Relaxed structures: Sb(0001) on MgO(001) (rock salt structure)

The metal film is strained to fit the substrate, and the learned potential PET-MAD placed it. DFT then relaxed the substrate's upper half and the film's two nearest planes, with the rest of the film rigid.

The strained film alone (36 Sb atoms), relaxed in r2SCAN+rVV10:
36
Lattice="2.9665 2.9665 0 -17.7988 14.8323 0 0 0 30.0075" pbc="T T F"
Sb 0.806 2.385 15.205
Sb -3.709 3.418 15.174
Sb -5.147 7.346 15.21
Sb -9.636 8.327 15.194
Sb -11.071 12.303 15.201
Sb -15.583 13.287 15.19
Sb -1.23 3.975 16.665
Sb -5.675 4.972 16.736
Sb -7.17 8.903 16.704
Sb -11.595 9.92 16.727
Sb -13.111 13.856 16.686
Sb -17.532 14.854 16.748
Sb -1.703 1.458 19.122
Sb -3.187 5.413 19.122
Sb -7.636 6.402 19.122
Sb -9.12 10.357 19.122
Sb -13.569 11.346 19.122
Sb -15.053 15.302 19.122
Sb 0.769 2.117 20.632
Sb -3.681 3.106 20.632
Sb -5.164 7.061 20.632
Sb -9.614 8.05 20.632
Sb -11.097 12.006 20.632
Sb -15.547 12.994 20.632
Sb -1.209 3.765 22.903
Sb -5.659 4.754 22.903
Sb -7.142 8.709 22.903
Sb -11.592 9.698 22.903
Sb -13.075 13.654 22.903
Sb -17.525 14.642 22.903
Sb -1.703 1.458 24.413
Sb -3.187 5.413 24.413
Sb -7.636 6.402 24.413
Sb -9.12 10.357 24.413
Sb -13.569 11.346 24.413
Sb -15.053 15.302 24.413

The substrate's slab alone (44 Mg and 44 O atoms), relaxed in r2SCAN+rVV10:
88
Lattice="2.9665 2.9665 0 -17.7988 14.8323 0 0 0 30.0075" pbc="T T F"
Mg 0 0 5.54
O -1.483 1.483 5.5
O 1.483 1.483 5.5
Mg -2.966 2.966 5.54
Mg 0 2.966 5.54
O -4.45 4.45 5.5
O -1.483 4.45 5.5
Mg -5.933 5.933 5.54
Mg -2.966 5.933 5.54
O -7.416 7.416 5.5
O -4.45 7.416 5.5
Mg -8.899 8.899 5.54
Mg -5.933 8.899 5.54
O -10.383 10.383 5.5
O -7.416 10.383 5.5
Mg -11.866 11.866 5.54
Mg -8.899 11.866 5.54
O -13.349 13.349 5.5
O -10.383 13.349 5.5
Mg -14.832 14.832 5.54
Mg -11.866 14.832 5.54
O -13.349 16.316 5.5
O 0 0 7.622
Mg -1.483 1.483 7.622
Mg 1.483 1.483 7.622
O -2.966 2.966 7.622
O 0 2.966 7.622
Mg -4.45 4.45 7.622
Mg -1.483 4.45 7.622
O -5.933 5.933 7.622
O -2.966 5.933 7.622
Mg -7.416 7.416 7.622
Mg -4.45 7.416 7.622
O -8.899 8.899 7.622
O -5.933 8.899 7.622
Mg -10.383 10.383 7.622
Mg -7.416 10.383 7.622
O -11.866 11.866 7.622
O -8.899 11.866 7.622
Mg -13.349 13.349 7.622
Mg -10.383 13.349 7.622
O -14.832 14.832 7.622
O -11.866 14.832 7.622
Mg -13.349 16.316 7.622
Mg 0 0 9.72
O -1.483 1.483 9.72
O 1.483 1.483 9.72
Mg -2.966 2.966 9.72
Mg 0 2.966 9.72
O -4.45 4.45 9.72
O -1.483 4.45 9.72
Mg -5.933 5.933 9.72
Mg -2.966 5.933 9.72
O -7.416 7.416 9.72
O -4.45 7.416 9.72
Mg -8.899 8.899 9.72
Mg -5.933 8.899 9.72
O -10.383 10.383 9.72
O -7.416 10.383 9.72
Mg -11.866 11.866 9.72
Mg -8.899 11.866 9.72
O -13.349 13.349 9.72
O -10.383 13.349 9.72
Mg -14.832 14.832 9.72
Mg -11.866 14.832 9.72
O -13.349 16.316 9.72
O 0 0 11.841
Mg -1.483 1.483 11.801
Mg 1.483 1.483 11.801
O -2.967 2.966 11.841
O 0 2.966 11.841
Mg -4.45 4.45 11.801
Mg -1.483 4.45 11.801
O -5.933 5.933 11.841
O -2.967 5.933 11.841
Mg -7.416 7.416 11.801
Mg -4.45 7.416 11.801
O -8.899 8.899 11.841
O -5.933 8.899 11.841
Mg -10.383 10.383 11.801
Mg -7.416 10.383 11.801
O -11.866 11.866 11.841
O -8.899 11.866 11.841
Mg -13.349 13.349 11.801
Mg -10.383 13.349 11.801
O -14.832 14.832 11.841
O -11.866 14.832 11.841
Mg -13.349 16.316 11.801

The strained film alone (36 Sb atoms), relaxed in r2SCAN+rVV10:
36
Lattice="2.9665 2.9665 0 -17.7988 14.8323 0 0 0 30.0075" pbc="T T F"
Sb 0.821 2.56 13.837
Sb -3.629 3.549 13.837
Sb -5.112 7.504 13.837
Sb -9.561 8.493 13.837
Sb -11.045 12.449 13.837
Sb -15.494 13.437 13.837
Sb -1.167 4.129 15.34
Sb -5.617 5.117 15.34
Sb -7.1 9.073 15.34
Sb -11.55 10.061 15.34
Sb -13.033 14.017 15.34
Sb -17.483 15.006 15.34
Sb -1.681 1.638 17.792
Sb -3.165 5.594 17.792
Sb -7.614 6.583 17.792
Sb -9.098 10.538 17.792
Sb -13.547 11.527 17.792
Sb -15.03 15.482 17.792
Sb 0.791 2.298 19.302
Sb -3.659 3.286 19.302
Sb -5.142 7.242 19.302
Sb -9.592 8.231 19.302
Sb -11.075 12.186 19.302
Sb -15.525 13.175 19.302
Sb -1.187 3.946 21.574
Sb -5.637 4.934 21.574
Sb -7.12 8.89 21.574
Sb -11.57 9.879 21.574
Sb -13.053 13.834 21.574
Sb -17.503 14.823 21.574
Sb -1.681 1.638 23.084
Sb -3.165 5.594 23.084
Sb -7.614 6.583 23.084
Sb -9.098 10.538 23.084
Sb -13.547 11.527 23.084
Sb -15.03 15.482 23.084
